Relaxed structures from a DFT study of these cases:
- the reaction O-H* + TiCl4 → O-TiCl3* + HCl at a full inhibitor layer of bis(dimethylamino)dimethylsilane (bound by SiMe2(NMe2)2 + H* → SiC4H12N* + C2H7N; 2.1 per nm²), less one molecule per cell, on amorphous SiO2 with 4.1 OH per nm²
- TiCl4 adsorbed on a full inhibitor layer of bis(dimethylamino)dimethylsilane (bound by SiMe2(NMe2)2 + H* → SiC4H12N* + C2H7N; 2.1 per nm²), less one molecule per cell, on amorphous SiO2 with 4.1 OH per nm²
- the reaction O-[C4H12NSi]* + TiCl4 → O-TiCl3* + [C4H12NSi]Cl at a full inhibitor layer of bis(dimethylamino)dimethylsilane (bound by SiMe2(NMe2)2 + H* → SiC4H12N* + C2H7N; 2.1 per nm²), less one molecule per cell, on amorphous SiO2 with 4.1 OH per nm²
- the reaction O-H* + TiCl4 → O-TiCl3* + HCl at a full inhibitor layer of bis(dimethylamino)dimethylsilane (bound by SiMe2(NMe2)2 + H* → SiC4H12N* + C2H7N; 2.1 per nm²) on amorphous SiO2 with 4.1 OH per nm²
- TiCl4 adsorbed on a full inhibitor layer of bis(dimethylamino)dimethylsilane (bound by SiMe2(NMe2)2 + H* → SiC4H12N* + C2H7N; 2.1 per nm²) on amorphous SiO2 with 4.1 OH per nm²
- the reaction O-[C4H12NSi]* + TiCl4 → O-TiCl3* + [C4H12NSi]Cl at a full inhibitor layer of bis(dimethylamino)dimethylsilane (bound by SiMe2(NMe2)2 + H* → SiC4H12N* + C2H7N; 2.1 per nm²) on amorphous SiO2 with 4.1 OH per nm²

They can include metastable forms and reference structures, such as a clean host or a free molecule. Learned potentials proposed many of the starting structures, and made any amorphous part.

A slab (C12Cl4H45N3O60Si32Ti), relaxed in r2SCAN+rVV10 with the first 34 atoms held:
157
Lattice="12.0481 0 0 -0.1842 12.0409 0 0 0 30" pbc="T T F"
H 6.495 8.504 6
H 1.397 2.37 6.221
H 5.891 4.253 6.189
H 11.44 11.547 6.235
O 0.269 11.591 6.618
O 0.771 2.226 6.933
O 8.161 3.645 7.092
H 10.633 4.226 7.212
Si 6.606 3.958 7.436
Si 6.571 8.685 7.449
Si 0.771 0.764 7.654
O 7.192 10.182 7.744
H 2.94 4.14 7.884
Si 9.444 3.98 8.027
O 5.941 2.668 8.148
O 7.549 7.546 8.092
O 5.076 8.57 8.086
O 2.237 0.405 8.21
O 6.488 5.182 8.481
O 9.145 0.083 8.704
O 11.695 0.874 8.784
O 9.067 5.368 8.81
O 3.884 10.753 8.875
O 9.703 2.679 8.951
Si 7.654 6.183 8.968
Si 7.948 10.878 9.001
Si 3.326 0.06 9.346
Si 10.2 1.178 9.301
Si 4.285 9.267 9.312
O 8.806 9.659 9.647
O 2.968 8.441 9.835
O 6.863 11.426 10.101
O 5.329 9.28 10.562
O 2.308 11.819 10.685
Si 3.012 4.305 9.333
O 3.014 5.9 9.472
O 4.47 1.164 9.66
Si 5.359 2.517 9.658
O 4.38 3.747 9.988
O 1.802 3.621 10.169
O 7.312 6.459 10.518
Si 2.846 7.028 10.586
O 6.553 2.632 10.757
O 10.353 1.101 10.905
Si 9.185 9.479 11.22
O 1.404 6.801 11.298
O 10.663 10.033 11.473
O 11.743 3.273 11.571
O 4.126 7.039 11.597
Si 1.309 3.331 11.687
O 9.005 7.968 11.747
Si 7.096 11.5 11.705
O 9.061 3.177 11.771
Si 10.469 2.356 11.937
Si 4.979 8.399 11.921
O 7.964 0.87 12.022
Si 7.621 2.445 11.955
Si 7.672 7.064 11.964
Si 2.007 0.31 12.131
O 8.148 10.351 12.109
O 1.995 1.945 12.22
O 0.302 11.881 12.324
O 6.41 7.94 12.526
O 1.682 4.596 12.67
O 5.852 11.36 12.727
Si 1.146 6.139 12.764
Si 11.423 10.648 12.76
O 4.011 9.268 12.872
O 7.987 5.899 13.026
O 0.318 9.426 13.241
O 2.736 11.619 13.254
O 10.75 1.828 13.431
O 7.062 2.796 13.435
O 11.675 6.16 13.352
O 1.897 7.2 13.756
O 10.344 11.247 13.832
Si 3.372 10.296 13.954
Si 1.132 8.545 14.326
H 7.924 10.297 14.35
H 4.364 5.47 14.441
Si 5.936 11.334 14.385
Si 10.275 0.7 14.487
Si 8.515 5.753 14.548
O 9.217 4.282 14.743
O 8.71 1.028 14.757
Si 7.341 1.884 14.764
O 6.16 0.816 14.918
Si 11.235 6.615 14.877
O 9.642 6.888 14.85
O 2.304 9.496 14.876
O 7.139 10.394 14.898
O 4.551 10.744 14.943
H 5.053 3.94 15.006
H 10.017 4.279 15.297
C 4.638 4.893 15.331
O -0.02 7.972 15.317
H 5.193 8.011 15.343
O 7.313 5.879 15.582
O 11.088 0.801 15.86
H 1.695 0.856 15.94
H 8.012 3.574 15.902
H 3.724 4.682 15.885
O 11.563 5.443 15.93
O 7.266 2.942 16.02
H 1.673 3.378 16.212
H 2.399 6.505 16.208
Si 5.845 5.899 16.307
H 10.253 9.658 16.287
C 5.324 7.677 16.377
H 2.711 11.681 16.411
C 1.973 0.142 16.716
H 6.083 8.327 16.815
H 8.959 10.731 16.846
H 4.377 7.845 16.89
N 0.729 11.202 16.913
H 0.297 2.795 17.141
C 9.971 10.377 17.058
Si 11.168 11.799 17.136
C 1.129 3.501 17.153
C 1.86 6.503 17.157
Si 0.509 5.233 17.273
H 1.461 7.503 17.324
H 2.055 9.684 17.484
H 2.211 0.705 17.632
Cl 4.784 2.364 17.599
C 1.151 10.178 17.857
H 1.811 3.223 17.959
N 6.149 5.254 17.968
H 8.034 6.239 18.032
H 2.575 6.307 17.956
H 10.938 7.343 17.996
H 0.372 9.421 17.973
H 9.925 9.851 18.015
Cl 9.044 3.761 18.058
Cl 7.591 0.723 18.169
Ti 6.919 2.857 18.17
H 4.109 4.76 18.305
C 7.136 6.147 18.637
C 11.194 0.714 18.721
H 10.335 1.387 18.721
N 11.658 5.494 18.696
C 4.892 5.366 18.753
H 4.57 6.412 18.81
H 6.704 7.14 18.797
H 0.044 1.304 18.918
C 11.017 6.772 18.925
H 1.388 10.585 18.853
H 10.001 6.626 19.31
H 11.07 0.02 19.557
H 0.067 3.678 19.641
H 7.408 5.725 19.604
H 11.564 7.39 19.653
H 5.064 5.008 19.767
C 11.693 4.654 19.876
H 10.68 4.489 20.26
Cl 6.709 3.096 20.37
H 0.242 5.106 20.68

A slab (C12Cl4H45N3O60Si32Ti), relaxed in r2SCAN+rVV10 with the first 34 atoms held:
157
Lattice="12.0481 0 0 -0.1842 12.0409 0 0 0 30" pbc="T T F"
H 6.495 8.504 6
H 1.397 2.37 6.221
H 5.891 4.253 6.189
H 11.44 11.547 6.236
O 0.269 11.591 6.618
O 0.771 2.226 6.933
O 8.161 3.645 7.092
H 10.633 4.226 7.212
Si 6.606 3.958 7.436
Si 6.571 8.685 7.449
Si 0.771 0.764 7.654
O 7.192 10.182 7.744
H 2.94 4.14 7.884
Si 9.444 3.98 8.027
O 5.941 2.668 8.148
O 7.549 7.546 8.092
O 5.076 8.57 8.086
O 2.237 0.405 8.21
O 6.488 5.182 8.481
O 9.145 0.083 8.704
O 11.695 0.874 8.784
O 9.067 5.368 8.81
O 3.884 10.753 8.875
O 9.703 2.679 8.951
Si 7.654 6.183 8.968
Si 7.948 10.878 9.001
Si 3.326 0.06 9.346
Si 10.2 1.178 9.301
Si 4.285 9.267 9.312
O 8.806 9.659 9.647
O 2.968 8.441 9.835
O 6.863 11.426 10.101
O 5.329 9.28 10.562
O 2.308 11.819 10.685
Si 3.005 4.294 9.336
O 3.002 5.891 9.473
O 4.473 1.163 9.661
Si 5.365 2.516 9.667
O 4.376 3.743 9.99
O 1.795 3.603 10.169
O 7.299 6.469 10.512
Si 2.85 7.024 10.581
O 6.538 2.633 10.795
O 10.354 1.1 10.904
Si 9.192 9.47 11.213
O 1.418 6.8 11.309
O 10.681 10.002 11.446
O 11.735 3.258 11.6
O 4.14 7.035 11.58
Si 1.301 3.314 11.69
O 9.007 7.961 11.737
Si 7.102 11.491 11.706
O 9.05 3.159 11.821
Si 4.981 8.4 11.915
O 7.974 0.857 12.01
Si 10.46 2.336 11.961
Si 7.607 2.426 12.001
Si 7.668 7.069 11.957
Si 2.007 0.297 12.133
O 8.159 10.344 12.107
O 1.987 1.93 12.229
O 0.311 11.844 12.321
O 6.411 7.953 12.525
O 1.697 4.577 12.665
Si 11.448 10.592 12.737
O 5.863 11.355 12.741
Si 1.163 6.12 12.765
O 3.999 9.259 12.861
O 7.972 5.904 13.011
O 0.347 9.368 13.206
O 11.689 6.146 13.333
O 2.738 11.613 13.261
O 10.754 1.761 13.437
O 7.049 2.717 13.497
H 4.762 5.95 13.712
O 1.922 7.158 13.778
O 10.37 11.165 13.819
Si 3.365 10.279 13.95
H 5.091 4.272 14.132
Si 1.143 8.506 14.322
H 7.887 10.202 14.337
Si 5.936 11.302 14.396
Si 10.277 0.614 14.467
C 4.719 5.223 14.524
Si 8.503 5.757 14.537
O 8.708 0.899 14.728
O 9.217 4.326 14.746
Si 7.38 1.825 14.845
H 3.665 5.098 14.779
O 9.653 6.889 14.806
Si 11.235 6.585 14.855
O 2.299 9.478 14.875
O 7.11 10.313 14.895
O 4.542 10.716 14.946
O 6.176 0.758 14.995
O -0.006 7.942 15.315
H 8.776 3.774 15.422
O 7.302 6 15.572
O 11.072 0.686 15.86
O 11.627 5.448 15.909
Si 5.722 5.793 15.969
H 5.377 8.206 15.968
H 1.665 0.755 16.065
O 7.531 2.775 16.131
H 1.448 3.344 16.061
H 10.164 9.537 16.167
H 4.126 3.371 16.377
H 6.805 3.441 16.456
H 2.66 11.544 16.493
H 2.416 6.071 16.623
C 5.197 7.411 16.699
C 1.93 0.009 16.815
H 0.038 2.654 16.832
H 8.892 10.596 16.787
C 0.886 3.317 17.002
H 4.147 7.448 16.986
C 9.905 10.228 16.971
N 0.673 11.079 16.968
N 5.775 4.455 17.124
Si 11.098 11.645 17.107
C 4.593 3.613 17.331
Si 0.357 5.057 17.3
H 9.703 6.317 17.411
H 9.913 3.922 17.472
C 1.793 6.199 17.515
H 1.968 9.513 17.477
H 1.503 7.247 17.568
H 5.8 7.652 17.578
H 2.167 0.534 17.755
H 4.892 2.674 17.807
H 1.525 2.891 17.77
H 0.274 9.25 17.916
H 9.87 9.663 17.907
C 1.065 10 17.859
H 3.849 4.095 17.976
H 10.998 7.334 18.073
H 7.298 5.402 18.229
C 10.344 6.488 18.281
C 6.433 4.759 18.401
H 2.398 5.966 18.392
C 10.226 4.101 18.507
N 11.144 5.27 18.591
C 10.98 0.511 18.703
H 9.988 0.968 18.729
H 11.726 1.287 18.884
H 10.72 3.211 18.888
H 6.783 3.834 18.869
H 1.283 10.343 18.883
H 9.339 4.292 19.107
H 5.755 5.262 19.099
H 9.712 6.74 19.133
H 10.854 11.848 19.538
Cl 1.107 3.68 20.316
Cl 0.557 7.504 20.321
Ti 11.943 5.469 20.871
Cl 9.812 5.295 21.444
Cl 0.665 5.539 22.945

A slab (C12H45N3O60Si32), relaxed in r2SCAN+rVV10 with the first 34 atoms held:
152
Lattice="12.0481 0 0 -0.1842 12.0409 0 0 0 27.5" pbc="T T F"
H 6.495 8.504 6
H 1.397 2.37 6.221
H 5.891 4.253 6.189
H 11.44 11.547 6.235
O 0.269 11.591 6.618
O 0.771 2.226 6.933
O 8.161 3.645 7.092
H 10.633 4.226 7.212
Si 6.606 3.958 7.436
Si 6.571 8.685 7.449
Si 0.771 0.764 7.654
O 7.192 10.182 7.743
H 2.94 4.14 7.884
Si 9.444 3.98 8.027
O 5.941 2.668 8.148
O 7.549 7.546 8.092
O 5.076 8.57 8.086
O 2.237 0.405 8.21
O 6.488 5.182 8.481
O 9.145 0.083 8.704
O 11.695 0.874 8.784
O 9.067 5.368 8.81
O 3.884 10.753 8.875
O 9.703 2.679 8.951
Si 7.654 6.183 8.968
Si 7.948 10.878 9
Si 3.326 0.06 9.347
Si 10.2 1.178 9.301
Si 4.285 9.267 9.312
O 8.806 9.659 9.647
O 2.968 8.441 9.835
O 6.863 11.426 10.101
O 5.329 9.28 10.562
O 2.308 11.819 10.685
Si 3.01 4.298 9.333
O 3.021 5.894 9.464
O 4.472 1.163 9.659
Si 5.363 2.515 9.666
O 4.377 3.742 9.99
O 1.797 3.617 10.169
O 7.309 6.462 10.517
Si 2.857 7.024 10.574
O 6.532 2.628 10.795
O 10.344 1.086 10.904
Si 9.182 9.471 11.217
O 1.415 6.807 11.28
O 10.671 10.001 11.457
O 11.723 3.257 11.566
O 4.137 7.035 11.585
Si 1.288 3.321 11.682
Si 7.091 11.498 11.705
O 9.046 3.16 11.774
O 9.002 7.964 11.752
Si 10.451 2.339 11.94
Si 4.978 8.4 11.919
O 7.955 0.864 12.04
Si 7.605 2.438 11.999
Si 7.67 7.06 11.966
Si 1.996 0.299 12.129
O 8.149 10.349 12.105
O 1.972 1.936 12.223
O 0.297 11.85 12.313
O 6.409 7.942 12.524
O 1.643 4.593 12.662
Si 1.129 6.144 12.733
Si 11.425 10.611 12.745
O 5.837 11.356 12.717
O 4.001 9.259 12.873
O 7.975 5.893 13.022
O 11.635 6.231 13.251
O 0.31 9.393 13.253
O 2.713 11.605 13.261
O 10.752 1.789 13.426
O 7.085 2.788 13.494
H 4.927 5.523 13.564
O 1.888 7.167 13.761
O 10.337 11.199 13.81
Si 3.361 10.283 13.956
Si 1.124 8.509 14.335
H 7.891 10.271 14.295
H 4.911 3.974 14.396
Si 5.928 11.342 14.374
Si 10.267 0.649 14.464
O 9.323 4.174 14.533
C 4.707 5.039 14.519
Si 8.548 5.606 14.51
H 3.637 5.165 14.702
O 8.716 0.962 14.764
Si 7.382 1.893 14.849
Si 11.243 6.564 14.818
O 6.188 0.802 14.94
O 9.64 6.762 14.908
O 2.291 9.475 14.883
O 7.121 10.37 14.865
O 4.536 10.756 14.938
H 10.178 4.148 14.984
H 5.844 8.131 15.081
O -0.023 7.912 15.327
O 7.339 5.557 15.566
O 11.722 5.306 15.701
O 11.102 0.713 15.836
Si 5.703 5.808 15.88
C 5.48 7.641 15.986
H 1.687 0.709 16.146
H 7.474 3.723 16.129
H 4.423 7.895 16.107
O 7.324 2.77 16.191
H 10.125 9.587 16.223
H 1.715 3.261 16.266
H 4.203 3.466 16.571
H 2.613 11.445 16.592
H 0.167 2.578 16.73
H 8.837 10.679 16.747
H 6.027 8.088 16.818
H 2.495 6.053 16.883
C 1.728 12.004 16.908
C 0.946 3.274 17.043
C 9.836 10.308 16.99
N 0.606 11.094 17.074
Si 11.045 11.712 17.127
Si 0.311 4.996 17.223
N 5.33 5.051 17.365
C 4.616 3.8 17.522
H 1.36 7.232 17.545
H 10.102 3.449 17.583
C 1.678 6.191 17.597
H 1.827 9.469 17.564
H 9.101 4.907 17.705
H 2.177 0.491 17.838
H 5.272 3.005 17.893
H 9.755 9.774 17.94
H 1.396 2.9 17.964
H 0.121 9.267 17.991
C 0.942 9.986 17.951
H 3.784 3.92 18.23
C 9.901 4.331 18.195
N 11.103 5.126 18.381
H 6.475 6.435 18.459
H 9.82 1.051 18.619
C 5.922 5.506 18.606
H 2.091 6.009 18.593
H 10.126 6.999 18.629
C 10.842 0.666 18.655
H 11.515 1.514 18.789
H 6.62 4.762 19.015
H 1.175 10.307 18.979
C 10.846 6.337 19.136
H 9.513 3.979 19.158
H 11.768 6.896 19.297
H 5.152 5.691 19.367
H 10.923 0.034 19.544
H 10.428 6.091 20.119

A slab (C12Cl3H44N3O60Si32Ti), relaxed in r2SCAN+rVV10 with the first 34 atoms held:
155
Lattice="12.0481 0 0 -0.1842 12.0409 0 0 0 30" pbc="T T F"
H 6.495 8.504 6
H 1.397 2.37 6.221
H 5.891 4.253 6.189
H 11.44 11.547 6.235
O 0.269 11.591 6.618
O 0.771 2.226 6.933
O 8.161 3.645 7.092
H 10.633 4.226 7.212
Si 6.606 3.958 7.436
Si 6.571 8.685 7.449
Si 0.771 0.764 7.654
O 7.192 10.182 7.744
H 2.94 4.14 7.884
Si 9.444 3.98 8.027
O 5.941 2.668 8.148
O 7.549 7.546 8.092
O 5.076 8.57 8.086
O 2.237 0.405 8.21
O 6.488 5.182 8.481
O 9.145 0.083 8.704
O 11.695 0.874 8.784
O 9.067 5.368 8.81
O 3.884 10.753 8.875
O 9.703 2.679 8.951
Si 7.654 6.183 8.968
Si 7.948 10.878 9.001
Si 3.326 0.06 9.346
Si 10.2 1.178 9.301
Si 4.285 9.267 9.312
O 8.806 9.659 9.647
O 2.968 8.441 9.835
O 6.863 11.426 10.101
O 5.329 9.28 10.562
O 2.308 11.819 10.685
Si 3.008 4.299 9.334
O 3.007 5.894 9.472
O 4.471 1.164 9.661
Si 5.362 2.517 9.664
O 4.378 3.747 9.988
O 1.801 3.607 10.17
O 7.29 6.484 10.501
Si 2.854 7.026 10.582
O 6.536 2.637 10.789
O 10.336 1.086 10.906
Si 9.185 9.481 11.217
O 1.415 6.805 11.3
O 10.671 10.015 11.469
O 11.735 3.251 11.57
O 4.137 7.032 11.588
Si 1.3 3.314 11.686
O 9.004 7.972 11.745
Si 7.084 11.499 11.706
O 9.052 3.159 11.772
Si 10.457 2.339 11.942
Si 7.678 7.058 11.949
Si 4.988 8.393 11.923
Si 7.603 2.457 11.997
Si 2 0.294 12.133
O 7.919 0.874 12.072
O 8.155 10.362 12.105
O 1.983 1.93 12.228
O 0.299 11.855 12.328
O 6.417 7.926 12.532
O 1.67 4.584 12.665
O 5.825 11.314 12.7
Si 1.141 6.129 12.753
Si 11.415 10.626 12.765
O 8.036 5.846 12.932
O 4.009 9.24 12.888
O 11.656 6.167 13.301
O 0.29 9.401 13.278
O 2.72 11.592 13.257
O 10.75 1.8 13.432
O 7.09 2.85 13.489
O 1.886 7.169 13.773
O 10.322 11.227 13.822
Si 3.364 10.274 13.961
Si 1.116 8.51 14.346
H 7.876 10.262 14.288
Si 5.92 11.345 14.357
Si 10.261 0.677 14.485
H 4.266 5.259 14.494
Si 8.527 5.62 14.455
O 9.272 4.182 14.596
O 6.159 0.842 14.826
O 8.717 1.036 14.799
Si 7.362 1.922 14.817
Si 11.214 6.56 14.839
O 9.614 6.784 14.854
O 2.294 9.467 14.887
O 7.127 10.408 14.875
O 4.539 10.755 14.942
H 4.929 3.712 15.029
H 10.063 4.168 15.151
O -0.033 7.904 15.331
C 4.578 4.684 15.373
O 7.244 5.746 15.388
H 5.122 7.848 15.509
O 11.592 5.345 15.829
O 11.09 0.732 15.857
H 3.697 4.522 15.994
H 1.662 0.757 16.077
O 7.237 2.821 16.168
Si 5.872 5.672 16.247
H 10.149 9.587 16.165
H 1.579 3.196 16.432
H 2.352 6.269 16.423
C 5.298 7.419 16.501
H 2.643 11.551 16.553
C 1.908 0.024 16.847
H 8.865 10.656 16.751
H 6.045 8.054 16.981
C 9.871 10.283 16.958
N 0.642 11.104 16.998
H 0.034 2.662 17.073
H 4.364 7.496 17.059
Si 11.07 11.693 17.116
C 0.872 3.336 17.254
Si 0.33 5.095 17.28
C 1.768 6.275 17.346
H 1.441 7.299 17.524
H 1.923 9.537 17.531
H 8.521 5.073 17.582
H 2.13 0.566 17.779
Ti 6.588 2.596 17.838
N 6.4 4.965 17.841
Cl 6.939 0.372 17.921
H 7.747 6.631 17.93
H 10.875 7.357 17.864
H 9.812 9.726 17.897
C 1.02 10.033 17.905
Cl 4.377 2.496 17.987
H 0.225 9.289 17.969
H 1.378 3.03 18.171
C 7.731 5.559 18.153
H 2.431 5.993 18.169
H 4.442 5.132 18.641
N 11.265 5.404 18.55
C 10.929 0.579 18.697
H 9.978 1.116 18.667
C 10.885 6.784 18.796
H 11.722 1.293 18.922
C 5.463 5.395 18.91
H 1.242 10.392 18.923
H 5.527 6.476 19.068
H 7.938 5.421 19.212
H 9.877 6.835 19.221
H 11.384 3.538 19.504
H 11.563 7.292 19.499
H 10.691 11.916 19.533
Cl 7.743 2.907 19.739
C 11.161 4.577 19.738
H 5.716 4.888 19.842
H 10.14 4.609 20.133
H 11.839 4.906 20.541

A slab (C12H45N3O60Si32), relaxed in r2SCAN+rVV10 with the first 34 atoms held:
152
Lattice="12.0481 0 0 -0.1842 12.0409 0 0 0 27.5" pbc="T T F"
H 6.495 8.504 6
H 1.397 2.37 6.221
H 5.891 4.253 6.189
H 11.44 11.547 6.235
O 0.269 11.591 6.618
O 0.771 2.226 6.933
O 8.161 3.645 7.092
H 10.633 4.226 7.212
Si 6.606 3.958 7.436
Si 6.571 8.685 7.449
Si 0.771 0.764 7.654
O 7.192 10.182 7.743
H 2.94 4.14 7.884
Si 9.444 3.98 8.027
O 5.941 2.668 8.148
O 7.549 7.546 8.092
O 5.076 8.57 8.086
O 2.237 0.405 8.21
O 6.488 5.182 8.481
O 9.145 0.083 8.704
O 11.695 0.874 8.784
O 9.067 5.368 8.81
O 3.884 10.753 8.875
O 9.703 2.679 8.951
Si 7.654 6.183 8.968
Si 7.948 10.878 9
Si 3.326 0.06 9.347
Si 10.2 1.178 9.301
Si 4.285 9.267 9.312
O 8.806 9.659 9.647
O 2.968 8.441 9.835
O 6.863 11.426 10.101
O 5.329 9.28 10.562
O 2.308 11.819 10.685
Si 3.012 4.296 9.334
O 3.019 5.892 9.473
O 4.473 1.162 9.66
Si 5.365 2.513 9.664
O 4.38 3.741 9.992
O 1.799 3.606 10.164
O 7.303 6.464 10.516
Si 2.855 7.024 10.582
O 6.545 2.623 10.78
O 10.357 1.105 10.903
Si 9.189 9.474 11.215
O 1.419 6.792 11.3
O 10.671 10.018 11.463
O 11.741 3.273 11.59
O 4.136 7.037 11.594
Si 1.307 3.318 11.684
O 9.01 7.964 11.733
Si 7.1 11.494 11.705
O 9.051 3.168 11.799
Si 10.463 2.352 11.946
Si 4.981 8.401 11.92
O 7.975 0.858 12.024
Si 7.612 2.43 11.987
Si 7.671 7.073 11.959
Si 2.005 0.297 12.132
O 8.152 10.343 12.11
O 1.983 1.93 12.222
O 0.313 11.837 12.335
O 6.414 7.958 12.524
O 1.722 4.576 12.66
O 5.855 11.354 12.73
Si 1.181 6.116 12.762
Si 11.428 10.606 12.762
O 4 9.266 12.869
O 7.988 5.924 13.027
O 0.301 9.368 13.253
O 2.74 11.622 13.262
O 10.747 1.787 13.423
O 11.721 6.133 13.355
O 7.044 2.742 13.471
O 1.95 7.173 13.752
O 10.355 11.204 13.837
Si 3.366 10.29 13.953
H 5.179 4.705 14.243
Si 1.15 8.495 14.322
H 7.858 10.187 14.296
Si 5.93 11.32 14.385
Si 10.274 0.661 14.477
Si 8.512 5.804 14.559
O 8.714 0.974 14.778
Si 7.36 1.868 14.83
O 9.161 4.347 14.789
O 9.695 6.9 14.817
H 4.472 3.221 14.891
Si 11.267 6.557 14.885
O 2.279 9.504 14.874
O 7.12 10.353 14.893
O 4.537 10.742 14.949
O 6.171 0.781 14.962
H 4.402 7.214 15
C 4.608 4.291 15.076
H 3.619 4.765 15.087
O 0.05 7.9 15.35
H 8.737 3.832 15.5
O 7.316 6.13 15.567
O 11.109 0.763 15.838
H 5.475 8.366 15.796
H 1.97 3.441 15.949
O 11.612 5.395 15.92
C 4.882 7.461 15.95
O 7.393 2.841 16.112
H 6.62 3.519 16.202
H 0.473 2.58 16.32
N 5.334 4.494 16.339
H 1.022 11.198 16.315
Si 6.006 6.114 16.534
H 10.651 9.829 16.609
C 1.219 3.267 16.724
H 4.096 7.7 16.669
H 9.036 10.535 16.694
H 2.38 6.304 16.914
H 2.39 0.166 17.144
H 4.494 2.798 17.242
Si 0.399 4.85 17.22
C 10.01 10.497 17.19
C 1.368 11.513 17.3
Si 10.95 0.147 17.378
C 4.65 3.857 17.467
H 9.645 5.419 17.474
H 1.714 2.761 17.556
H 3.673 4.304 17.674
C 1.642 6.155 17.707
H 1.762 10.625 17.814
H 8.897 1.376 17.879
H 1.144 7.113 17.877
N 0.479 0.101 18.038
H 9.863 10.039 18.172
C 6.526 6.335 18.298
C 9.875 1.294 18.36
H 10.318 2.294 18.379
H 5.266 3.925 18.363
H 7.108 7.256 18.384
N 11.288 4.582 18.467
C 9.955 5.141 18.481
H 7.152 5.512 18.647
H 2.181 5.89 18.62
H 9.237 4.402 18.861
H 5.667 6.422 18.967
H 9.88 6.034 19.122
C 0.87 0.554 19.348
H 1.705 1.269 19.289
H 9.714 0.955 19.386
H 0.707 3.769 19.73
C 11.761 4.219 19.785
H 0.042 1.052 19.85
H 1.023 11.765 19.985
H 11.094 3.481 20.25
H 11.818 5.085 20.462

A slab (C12Cl4H45N3O60Si32Ti), relaxed in r2SCAN+rVV10 with the first 34 atoms held:
157
Lattice="12.0481 0 0 -0.1842 12.0409 0 0 0 30" pbc="T T F"
H 6.495 8.504 6
H 1.397 2.37 6.221
H 5.891 4.253 6.189
H 11.44 11.547 6.235
O 0.269 11.591 6.618
O 0.771 2.226 6.933
O 8.161 3.645 7.092
H 10.633 4.226 7.212
Si 6.606 3.958 7.436
Si 6.571 8.685 7.449
Si 0.771 0.764 7.654
O 7.192 10.182 7.744
H 2.94 4.14 7.884
Si 9.444 3.98 8.027
O 5.941 2.668 8.148
O 7.549 7.546 8.092
O 5.076 8.57 8.086
O 2.237 0.405 8.21
O 6.488 5.182 8.481
O 9.145 0.083 8.704
O 11.695 0.874 8.784
O 9.067 5.368 8.81
O 3.884 10.753 8.875
O 9.703 2.679 8.951
Si 7.654 6.183 8.968
Si 7.948 10.878 9.001
Si 3.326 0.06 9.346
Si 10.2 1.178 9.301
Si 4.285 9.267 9.312
O 8.806 9.659 9.647
O 2.968 8.441 9.835
O 6.863 11.426 10.101
O 5.329 9.28 10.562
O 2.308 11.819 10.685
Si 2.995 4.305 9.339
O 2.985 5.899 9.505
O 4.474 1.165 9.668
Si 5.362 2.524 9.664
O 4.365 3.745 9.989
O 1.78 3.613 10.169
O 7.319 6.468 10.521
Si 2.83 7.036 10.614
O 6.554 2.672 10.771
O 10.4 1.125 10.904
Si 9.216 9.483 11.204
O 1.412 6.777 11.378
O 10.718 10.007 11.381
O 4.124 7.059 11.613
Si 1.347 3.334 11.709
O 11.778 3.276 11.696
O 9.026 7.979 11.737
Si 7.132 11.509 11.7
O 9.092 3.171 11.832
O 8.014 0.882 11.917
Si 4.982 8.417 11.924
Si 10.497 2.335 11.99
Si 7.639 2.443 11.957
Si 7.68 7.093 11.961
Si 2.038 0.327 12.127
O 8.201 10.372 12.107
O 2.044 1.952 12.225
O 0.337 11.885 12.314
O 6.426 7.989 12.51
O 1.822 4.571 12.681
Si 11.518 10.581 12.658
O 5.917 11.403 12.765
Si 1.256 6.095 12.865
O 4.026 9.319 12.861
O 0.484 9.382 13.045
O 7.978 5.966 13.055
O 2.786 11.685 13.261
O 10.763 1.711 13.462
O 7.062 2.693 13.453
O 11.879 5.974 13.638
O 2.028 7.215 13.777
O 10.438 11.088 13.77
Si 3.399 10.346 13.946
Si 1.223 8.566 14.238
H 4.758 6.277 14.278
H 7.843 10.117 14.295
Si 10.251 0.508 14.416
Si 5.969 11.316 14.419
Si 8.617 5.838 14.544
O 8.667 0.774 14.573
H 5.112 3.807 14.722
O 9.35 4.406 14.688
Si 7.428 1.801 14.786
O 9.756 6.979 14.753
O 2.297 9.588 14.859
O 7.108 10.277 14.898
O 6.21 0.767 15.042
Si 11.316 6.681 15.03
O 4.56 10.766 14.963
H 5.107 7.811 15.08
H 0.863 3.58 15.195
C 4.805 6.773 15.25
O 0.041 8.103 15.212
H 8.88 3.8 15.298
H 2.199 2.462 15.512
O 7.5 6.057 15.667
H 3.798 6.787 15.667
H 0.527 1.954 15.803
C 4.772 3.668 15.75
H 3.769 4.087 15.83
O 10.89 0.532 15.889
H 4.727 2.593 15.944
C 1.22 2.793 15.862
O 7.701 2.777 16.03
H 10.611 9.502 16.157
H 6.949 3.477 16.295
H 10.799 3.776 16.339
O 11.587 5.88 16.404
Si 6.043 6.023 16.396
H 8.927 9.974 16.44
H 1.08 11.94 16.392
N 5.726 4.296 16.68
C 9.935 9.981 16.861
H 10.531 2.332 17.325
C 10.626 3.412 17.342
H 1.187 10.416 17.281
Si 10.427 11.711 17.293
C 1.088 11.5 17.39
Cl 2.265 5.292 17.528
H 8.408 0.7 17.614
Si 1.31 3.403 17.597
H 9.697 3.842 17.716
H 6.365 7.983 17.787
H 9.912 9.368 17.766
H 1.983 11.856 17.909
C 6.111 6.94 17.998
H 5.602 2.747 18.091
C 5.561 3.84 18.067
N -0.114 11.895 18.127
N 11.74 3.807 18.248
Cl 0.604 8.149 18.175
C 9.201 0.374 18.293
H 3.225 2.09 18.349
Ti 11.786 6.096 18.255
H 4.619 4.167 18.516
H 5.137 6.928 18.494
H 6.382 4.217 18.677
H 6.858 6.555 18.69
C 2.298 2.431 18.812
Cl 9.662 6.405 18.805
H 9.442 1.218 18.936
H 8.601 11.619 18.916
H 1.734 1.559 19.135
H 11.386 2.087 19.426
C -0.076 11.453 19.518
C 11.463 3.167 19.565
H 0.028 10.366 19.619
H 2.546 3.039 19.683
H 10.52 3.559 19.95
H 11.062 11.76 20.038
H 0.773 11.909 20.043
H 0.195 3.394 20.281
Cl 0.613 5.85 20.373
